Relaxed surfaces of NbTe2I2 (C2/m)

Miller indices refer to the conventional cell with roughly a = 7.2 Å, b = 12.6 Å, c = 7.9 Å, beta = 112.2°. A slab's termination, or an adsorbate's site, needn't be the most stable one. Unless it was free, the lattice is the bulk crystal's, which may come from another functional.

A (001) slab (8 I, 4 Nb and 8 Te atoms), relaxed in r2SCAN+rVV10:
20
Lattice="7.2875 0 0 3.6438 6.336 0 0 0 26.7426" pbc="T T F"
Te 4.273 0 7.385
I 6.527 2.66 8.121
I 2.883 3.676 8.121
Te 2.065 0 8.852
Nb 4.232 1.547 9.776
Nb 7.876 4.789 9.776
Te 6.406 0 10.698
I 1.925 2.666 11.422
I 5.569 3.67 11.422
Te 4.205 0 12.176
Te 1.199 0 14.567
I 3.48 2.666 15.321
I 7.124 3.67 15.321
Te 6.286 0 16.044
Nb 1.173 1.547 16.967
Nb 4.816 4.789 16.967
Te 3.34 0 17.89
I 6.165 2.66 18.622
I 2.522 3.676 18.622
Te 1.131 0 19.358

A (021) slab (12 I, 6 Nb and 12 Te atoms), relaxed in r2SCAN+rVV10:
30
Lattice="7.2875 0 0 -0.587 9.5642 0 0 0 27.5876" pbc="T T F"
I 1.245 6.487 5.957
Te 0.752 0.44 7.439
I 5.137 5.389 7.928
Nb -0.19 7.273 8.104
Te 5.095 9.171 8.394
Te 2.162 7.645 9.589
I 2.874 1.85 9.946
Nb 0 9.413 10.226
I 6.538 2.494 10.709
Te 0.016 6.612 10.806
I 4.965 8.922 12.114
Te 4.266 4.822 12.2
Nb 4.221 2.006 12.63
I 1.94 0.028 12.869
Te 2.062 3.731 13.2
Te 6.399 2.325 14.388
I 6.522 6.028 14.718
Nb 4.241 4.05 14.958
Te 4.196 1.234 15.388
I 2.91 6.699 15.473
Te 0.571 9.008 16.782
I 1.923 3.563 16.878
Nb 0.587 6.207 17.362
I 5.588 4.206 17.642
Te 5.712 7.975 17.998
Te 2.78 6.45 19.194
Nb 0.777 8.348 19.484
I 3.325 0.667 19.659
Te 0.422 5.617 20.149
I 6.63 9.134 21.63

A (11-2) slab (12 I, 6 Nb and 12 Te atoms), relaxed in r2SCAN+rVV10:
30
Lattice="7.3091 0 0 1.5669 12.2893 0 0 0 26.0705" pbc="T T F"
Te 7.29 1.02 7.342
I 3.495 0.44 7.687
I 6.443 9.247 8.217
Te 2.629 10.231 8.959
Nb 7.478 11.658 9.163
Te 6.303 2.136 9.567
I 2.544 3.408 9.748
Nb 1.353 0.607 9.816
Te 3.701 6.529 11.085
I 5.413 11.865 11.183
I 7.133 5.567 11.3
Te 1.654 10.844 11.37
I 1.093 1.769 12.59
Nb 2.327 4.521 12.579
Te 4.737 3.069 12.657
Te 2.615 7.196 13.414
Nb 5.025 5.744 13.491
I 6.259 8.497 13.48
Te 7.265 11.711 14.701
I 7.528 4.699 14.77
I 3.506 10.69 14.887
Te 3.651 3.736 14.985
I 4.808 6.857 16.322
Nb 5.999 9.658 16.254
Te 1.049 8.129 16.503
Nb 1.441 10.897 16.907
Te 4.723 0.035 17.111
I 0.909 1.019 17.853
I 3.857 9.825 18.384
Te 7.371 9.245 18.728

A (010) slab (12 I, 6 Nb and 12 Te atoms), relaxed in r2SCAN+rVV10:
30
Lattice="7.2875 0 0 3.0568 7.1644 0 0 0 32.7858" pbc="T T F"
I 5.358 1.131 6.83
I 4.987 6.033 6.83
Nb 3.644 0 8.586
Te 1.453 0.956 10.028
Te 8.891 6.209 10.028
Te 3.706 2.401 10.058
Te 6.638 4.763 10.058
Nb 3.644 0 11.614
I 5.946 1.638 12.722
I 4.398 5.526 12.722
I 2.301 1.653 13.716
I 8.044 5.512 13.716
Nb 0 0 14.843
Te 5.114 0.911 16.393
Te 7.311 2.399 16.393
Te 3.033 4.766 16.393
Te 5.231 6.253 16.393
Nb 0 0 17.943
I 2.301 1.653 19.069
I 8.044 5.512 19.069
I 5.946 1.638 20.064
I 4.398 5.526 20.064
Nb 3.644 0 21.172
Te 3.706 2.401 22.728
Te 6.638 4.763 22.728
Te 1.453 0.956 22.758
Te 8.891 6.209 22.758
Nb 3.644 0 24.199
I 5.358 1.131 25.956
I 4.987 6.033 25.956

A (111) slab (12 I, 6 Nb and 12 Te atoms), relaxed in r2SCAN+rVV10:
30
Lattice="7.3091 0 0 -2.1521 11.4778 0 0 0 28.9698" pbc="T T F"
I 4.431 10.454 8.273
Te -0.435 6.705 8.645
Te 0.557 9.181 8.778
I 3.35 6.587 9.63
Nb 5.399 8.581 10.082
Nb 0.831 7.565 11.063
I 0.556 4.572 11.338
I 2.98 9.621 11.57
Te -0.545 9.799 12.227
Te 3.101 1.745 12.582
Te 4.165 4.177 12.624
Te 5.776 7.341 12.591
I 6.935 1.675 13.576
I 1.995 6.822 13.733
Nb 1.75 3.817 14.016
Nb 4.432 2.61 14.954
I 2.035 11.082 15.237
I -0.753 4.752 15.394
Te 2.017 2.25 16.346
Te 3.081 4.682 16.387
Te -1.746 10.564 16.379
Te 4.575 8.105 16.743
I 1.049 8.283 17.399
I 5.625 1.855 17.632
Nb 3.199 10.339 17.907
Nb -1.37 9.324 18.888
I 0.679 11.318 19.34
Te 3.473 8.723 20.192
Te 4.465 11.199 20.325
I -0.401 7.45 20.697

A (101) slab (24 I, 12 Nb and 24 Te atoms), relaxed in r2SCAN+rVV10 with the first 22 atoms held:
60
Lattice="12.6721 0 0 0 12.5831 0 0 0 29.383" pbc="T T F"
Te 0 6.777 11.697
Te 6.336 1.007 13.537
Te 6.336 3.66 13.569
I 2.667 8.224 13.614
I 10.005 8.224 13.614
I 2.667 2.556 13.694
I 10.005 2.556 13.694
Nb 1.548 5.39 13.654
Nb 11.124 5.39 13.654
Te 6.336 7.12 13.739
Te 6.336 9.773 13.771
Te 0 4.003 15.612
Te 0 6.655 15.644
Nb 4.788 8.385 15.729
Nb 7.884 8.385 15.729
I 3.669 11.22 15.689
I 9.003 11.22 15.689
Te 0 0.185 15.846
I 3.669 5.551 15.769
I 9.003 5.551 15.769
Te 0 10.115 15.814
Te 6.336 6.998 17.686
Te 0 0.818 7.453
Te 0 10.738 7.674
I 3.624 10.906 8.227
I 9.048 10.906 8.227
I 2.664 2.278 9.428
I 10.008 2.278 9.428
Nb 1.536 12.223 9.501
Nb 11.136 12.223 9.501
Te 6.336 1.012 9.633
Te 6.336 3.679 9.605
Te 0 10.483 11.156
I 3.695 5.226 11.532
I 8.977 5.226 11.532
Nb 4.788 2.373 11.587
Nb 7.884 2.373 11.587
Te 0 0.537 11.703
Te 0 4.113 11.679
I 3.604 12.163 11.708
I 9.068 12.163 11.708
Te 6.336 0.655 17.68
I 2.732 1.612 17.675
I 9.94 1.612 17.675
Te 6.336 9.662 17.704
Nb 1.548 11.402 17.796
Nb 11.124 11.402 17.796
I 2.641 8.549 17.851
I 10.031 8.549 17.851
Te 6.336 3.292 18.227
Te 0 0.18 19.75
Te 0 10.096 19.778
Nb 4.8 1.552 19.882
Nb 7.872 1.552 19.882
I 3.672 11.497 19.955
I 9 11.497 19.955
I 2.712 2.869 21.156
I 9.96 2.869 21.156
Te 6.336 3.037 21.709
Te 6.336 0.374 21.93

A (110) slab (12 I, 6 Nb and 12 Te atoms), relaxed in r2SCAN+rVV10:
30
Lattice="7.3091 0 0 1.5239 7.6387 0 0 0 33.3775" pbc="T T F"
I 6.561 3.998 7.627
Te 2.701 3.23 8.713
Te 1.719 1.024 9.86
Nb 7.543 3.369 10.141
I 5.481 1.429 10.779
I 5.122 5.036 10.88
Te 1.598 5.521 11.347
Nb 2.973 3.01 11.506
Te 7.92 3.599 12.929
I 2.697 0.605 13.309
I 4.14 3.766 14.178
Te 6.313 0.9 14.593
Te 6.764 6.456 15.838
Nb 3.9 1.337 15.978
I 1.4 2.843 16.647
I 3.3 6.925 16.73
Nb 6.586 0.791 17.4
Te 5.246 3.312 17.539
Te 4.173 1.228 18.785
I 7.87 6.002 19.199
I 0.48 1.524 20.069
Te 4.09 6.168 20.449
Nb 1.728 6.757 21.872
Te 3.103 4.246 22.03
I 6.888 4.732 22.497
I 5.005 0.7 22.598
Nb 4.467 6.399 23.237
Te 1.458 1.104 23.518
Te 1.999 6.537 24.664
I 5.449 5.769 25.751

A (11-1) slab (12 I, 6 Nb and 12 Te atoms), relaxed in r2SCAN+rVV10:
30
Lattice="7.3091 0 0 -2.1091 8.0486 0 0 0 29.8454" pbc="T T F"
I 1.274 0.793 6.863
Te 4.777 1.303 7.973
I -0.096 4.121 8.027
Te 3.698 4.792 7.985
Nb 2.317 2.471 8.825
Nb 5.068 3.256 9.978
Te 3.805 0.712 10.392
Te 2.709 4.727 10.472
I 0.255 1.709 10.719
I -1.061 5.744 11.218
I 4.786 2.976 12.978
Te 1.114 4.115 13.621
I 3.51 6.931 13.585
Te 0.051 7.908 13.852
Nb -1.3 5.423 14.235
Nb 1.386 6.092 15.611
Te 0.035 3.607 15.993
Te -1.028 7.4 16.224
I 3.885 4.583 16.261
I 4.718 0.49 16.868
I 1.147 5.771 18.627
I 1.94 1.757 19.126
Te 4.686 6.788 19.373
Te 5.699 2.754 19.454
Nb 4.436 0.21 19.867
Nb -0.122 0.996 21.021
I 0.182 7.394 21.818
Te 4.728 2.163 21.872
Te 3.697 6.723 21.861
I 0.921 2.673 22.983

A (100) slab (16 I, 8 Nb and 16 Te atoms), relaxed in r2SCAN+rVV10:
40
Lattice="7.7893 0 0 0 12.6721 0 0 0 29.5507" pbc="T T F"
Te 4.991 0 7.528
I 5.11 3.627 8.092
I 5.11 9.045 8.092
Te 2.605 0 8.735
Nb 4.687 1.537 9.865
Nb 4.687 11.135 9.865
Te 7.041 0 10.321
Te 3.661 6.336 10.713
I 2.424 2.672 11.217
I 2.424 10 11.217
I 5.943 3.585 11.711
I 5.943 9.087 11.711
Te 1.377 6.336 12.089
Te 5.114 0 12.206
Nb 3.538 4.788 13.09
Nb 3.538 7.884 13.09
Te 5.746 6.336 14.027
Te 2.069 0 14.108
I 1.109 3.718 14.584
I 1.109 8.954 14.584
I 4.46 2.618 14.967
I 4.46 10.054 14.967
Te 3.499 6.336 15.443
Te 7.612 0 15.524
Nb 2.031 1.548 16.46
Nb 2.031 11.124 16.46
Te 0.455 6.336 17.345
Te 4.192 0 17.462
I 7.415 2.751 17.84
I 7.415 9.921 17.84
I 3.144 3.664 18.333
I 3.144 9.008 18.333
Te 1.908 0 18.837
Te 6.317 6.336 19.23
Nb 0.881 4.799 19.686
Nb 0.881 7.873 19.686
Te 2.964 6.336 20.816
I 0.459 2.709 21.458
I 0.459 9.963 21.458
Te 0.577 6.336 22.023
